Relaxed structures: P63mc GaN(0001)A on R-3m B6As(0001)

4 cells of GaN(0001)A on 1 of B6As(0001), with [1-210] along [11-20]; the film is strained by −3.7% and −3.7% in the plane and +1.8% along its normal. The learned potential PET-MAD placed the film on the substrate, for up to three pairs of terminations. DFT then relaxed up to 6 Å on each side of the interface, with the rest of the substrate held and the rest of the film rigid, and the same atoms of each slab alone.

The interface (10 As, 60 B, 36 Ga and 36 N atoms), relaxed in r2SCAN+rVV10:
142
Lattice="6.13 0 0 -3.065 5.3088 0 0 0 56" pbc="T T F"
B 0 0.933 6.831
B -2.26 4.849 6.826
B 2.264 4.848 6.83
As 3.064 1.768 6.863
B 1.479 0.855 7.721
B 4.652 0.855 7.722
B 3.068 3.601 7.716
B -0.001 1.635 8.379
B -1.648 4.491 8.372
B 1.65 4.491 8.374
As 0.001 3.541 8.864
B 0.955 0.548 9.435
B 5.174 0.55 9.436
B 3.067 4.204 9.431
B 2.111 1.218 10.587
B 4.018 1.218 10.587
B 3.065 2.868 10.585
As 0 3.538 11.249
B 3.065 0.173 11.659
B 1.682 2.568 11.659
B 4.448 2.568 11.659
B 1.682 0.971 12.324
B 4.448 0.971 12.324
B 3.065 3.366 12.324
As 0 0 12.777
B 3.065 0.673 13.4
B 2.116 2.318 13.4
B 4.015 2.318 13.4
B -0.949 2.991 14.543
B 0.949 2.991 14.543
B 0 4.636 14.543
As 0 0 15.165
B 0 1.942 15.619
B -1.383 4.338 15.619
B 1.383 4.338 15.619
B -1.383 2.741 16.283
B 1.383 2.741 16.283
B 0 5.136 16.283
As 3.065 1.77 16.737
B 0 2.443 17.36
B -0.949 4.087 17.36
B 0.95 4.087 17.36
B 0 1.096 18.502
B -2.115 4.761 18.502
B 2.115 4.761 18.502
As 3.065 1.77 19.125
B 1.383 0.798 19.579
B 4.747 0.798 19.579
B 3.065 3.712 19.579
B 0 1.597 20.243
B -1.682 4.51 20.243
B 1.682 4.51 20.243
As -0.005 3.542 20.705
B 0.953 0.539 21.309
B 5.189 0.543 21.333
B 3.075 4.214 21.31
B 2.133 1.201 22.437
B 3.091 2.861 22.437
B 4.03 1.212 22.495
As -0.011 3.546 23.095
B 1.677 2.571 23.411
B 3.051 0.168 23.575
B 4.445 2.583 23.575
B 1.608 0.95 24.148
B 3.047 3.442 24.148
B 4.43 0.982 24.257
As 6.083 0.028 24.865
B 2.035 2.365 25.125
B 2.997 0.77 25.263
B 3.897 2.329 25.263
N 1.001 2.961 25.838
Ga 2.85 0.147 27.324
Ga 4.364 2.77 27.323
Ga 5.932 0.116 27.411
Ga 1.226 2.833 27.669
N 4.396 1.003 28.119
N 1.317 1.008 28.157
N -0.338 3.736 28.192
N 2.853 3.667 28.157
Ga 4.368 1.02 30.049
Ga 1.298 1.018 30.09
Ga -0.28 3.703 30.102
Ga 2.835 3.679 30.09
N 5.893 0.14 30.788
N 2.835 0.158 30.796
N 1.277 2.804 30.77
N 4.348 2.778 30.796
Ga 2.821 0.143 32.718
Ga 5.887 0.143 32.718
Ga 1.289 2.798 32.718
Ga 4.354 2.798 32.718
N 1.289 1.028 33.421
N 4.354 1.028 33.421
N -0.244 3.682 33.421
N 2.821 3.682 33.421
Ga 1.289 1.028 35.357
Ga 4.354 1.028 35.357
Ga -0.243 3.682 35.357
Ga 2.822 3.682 35.357
N 2.822 0.143 36.06
N 5.887 0.143 36.06
N 1.289 2.797 36.06
N 4.354 2.797 36.06
Ga 2.821 0.143 37.996
Ga 5.887 0.143 37.996
Ga 1.289 2.798 37.996
Ga 4.354 2.798 37.996
N 1.289 1.028 38.699
N 4.354 1.028 38.699
N -0.244 3.682 38.699
N 2.821 3.682 38.699
Ga 1.289 1.028 40.635
Ga 4.354 1.028 40.635
Ga -0.243 3.682 40.635
Ga 2.822 3.682 40.635
N 2.822 0.143 41.339
N 5.887 0.143 41.339
N 1.289 2.797 41.339
N 4.354 2.797 41.339
Ga 2.821 0.143 43.275
Ga 5.887 0.143 43.275
Ga 1.289 2.798 43.275
Ga 4.354 2.798 43.275
N 1.289 1.028 43.978
N 4.354 1.028 43.978
N -0.244 3.682 43.978
N 2.821 3.682 43.978
Ga 1.272 1.02 45.916
Ga 4.372 1.02 45.915
Ga -0.243 3.682 45.913
Ga 2.822 3.705 45.916
N 2.822 0.133 46.604
N 5.887 0.145 46.59
N 1.281 2.804 46.606
N 4.363 2.804 46.605
Ga 2.827 0.339 48.537
Ga 1.461 2.7 48.538
Ga 4.188 2.703 48.539
Ga 5.888 0.146 48.597
N 1.267 1.013 49.216
N 4.383 1.016 49.218
N 2.823 3.713 49.217

The strained slab of P63mc GaN(0001)A alone (36 Ga and 36 N atoms), relaxed in r2SCAN+rVV10:
72
Lattice="6.13 0 0 -3.065 5.3088 0 0 0 38.4" pbc="T T F"
N 2.826 1.913 7.633
Ga 2.826 0.321 8.79
Ga 1.448 2.71 8.789
Ga 4.205 2.71 8.789
N -0.238 3.683 9.242
Ga 5.891 0.144 9.421
N 1.3 1.033 9.764
N 4.353 1.033 9.764
N 2.826 3.676 9.764
Ga -0.239 3.685 11.423
Ga 1.307 1.038 11.672
Ga 4.346 1.038 11.672
Ga 2.827 3.669 11.672
N 2.826 0.103 12.294
N 5.892 0.145 12.341
N 1.257 2.821 12.294
N 4.396 2.821 12.294
Ga 2.827 0.147 14.244
Ga 5.892 0.147 14.244
Ga 1.294 2.801 14.244
Ga 4.359 2.801 14.244
N 1.294 1.032 14.947
N 4.359 1.032 14.947
N -0.239 3.686 14.947
N 2.826 3.686 14.947
Ga 1.294 1.031 16.884
Ga 4.359 1.031 16.884
Ga -0.238 3.685 16.884
Ga 2.827 3.685 16.884
N 2.827 0.146 17.587
N 5.892 0.146 17.587
N 1.294 2.801 17.587
N 4.359 2.801 17.587
Ga 2.827 0.147 19.523
Ga 5.892 0.147 19.523
Ga 1.294 2.801 19.523
Ga 4.359 2.801 19.523
N 1.294 1.032 20.226
N 4.359 1.032 20.226
N -0.239 3.686 20.226
N 2.826 3.686 20.226
Ga 1.294 1.031 22.162
Ga 4.359 1.031 22.162
Ga -0.238 3.685 22.162
Ga 2.827 3.685 22.162
N 2.827 0.146 22.865
N 5.892 0.146 22.865
N 1.294 2.801 22.865
N 4.359 2.801 22.865
Ga 2.827 0.147 24.801
Ga 5.892 0.147 24.801
Ga 1.294 2.801 24.801
Ga 4.359 2.801 24.801
N 1.294 1.032 25.504
N 4.359 1.032 25.504
N -0.239 3.686 25.504
N 2.826 3.686 25.504
Ga 1.277 1.023 27.442
Ga 4.377 1.023 27.442
Ga -0.238 3.686 27.439
Ga 2.827 3.708 27.443
N 2.827 0.137 28.131
N 5.892 0.149 28.116
N 1.286 2.807 28.133
N 4.368 2.807 28.132
Ga 5.893 0.15 30.123
Ga 2.832 0.343 30.064
Ga 1.466 2.703 30.065
Ga 4.193 2.706 30.066
N 1.272 1.016 30.742
N 4.388 1.019 30.745
N 2.828 3.717 30.744
